ScCu4Ga (Cmmm)

ScCu4Ga was modelled from YCu4Ga (Cmmm; itself a constructed crystal) by replacing Y by Sc.

Method
We optimised the atoms and lattice with plane-wave r2SCAN, keeping the symmetry. For comparison we relaxed it with PBEsol.

Computing times, on virtual CPUs of a shared AMD EPYC server
Method | k-points | One run
r2SCAN | 8×8×9 | 58 s on 1 CPU
PBEsol | 8×8×9 | 32 s on 1 CPU
r2SCAN+SOC | 8×8×9 | 83 s on 2 CPUs
HSE06 | 7×7×7 | 59 s on 4 CPUs
One run is the wall time to compute the 6-atom cell from scratch, at fixed geometry with those k-points, plus any analysis of its bands, orbitals and charges, which differs between methods.

The plasma energy is the unscreened one, from the bands' slopes on the Fermi surface, which was sampled on a fine grid of its own, and not on the k-mesh. It is not the plasmon's energy, which is shifted by transitions between bands. Among metals that have been measured, Drude fits to optical data mostly come within 10% of such values for simple and noble metals. They are up to about 40% lower for transition metals and their compounds, and lower still for strongly correlated ones. The mean over directions is a root mean square. The resistivity is only the part that phonons cause in a perfect, ordered crystal, by the Boltzmann equation with harmonic phonons and no thermal expansion. In tests, half of 74 compounds measured 1.1 to 2 times r2SCAN's value, or 1.2 to 2.1 times PBEsol's, in part from their defects. A quarter measured more, carbides often several times as much, and a few about a third less than was computed. The mean over directions is the inverse of the mean conductivity, and is near a polycrystal's value.

Structure
The crystal is orthorhombic (Cmmm). Its primitive cell in fractional coordinates:
a, b, c = 4.881, 4.881, 4.096 Å; α, β, γ = 90°, 90°, 119.98°
Cu 0 0.5 0.5
Cu 0.5 0 0.5
Cu 0.6699 0.3301 0
Cu 0.3301 0.6699 0
Ga 0.5 0.5 0.5
Sc 0 0 0

Stability
At 0 K, r2SCAN finds no imaginary vibration in a supercell of 72 atoms.

Properties
Property | Method and value
Formation energy (eV/atom) | r2SCAN gives −0.268, PBEsol gives −0.261
Volume per atom (Å³) | r2SCAN gives 14.09, PBEsol gives 13.89
Resistivity from phonons at 300 K (mean over directions), in μΩ cm | r2SCAN gives 13.7, PBEsol gives 14.0
Drude plasma energy (mean over directions), in eV | r2SCAN gives 6.01, PBEsol gives 5.84

It has no band gap in r2SCAN. It has none in HSE06 either.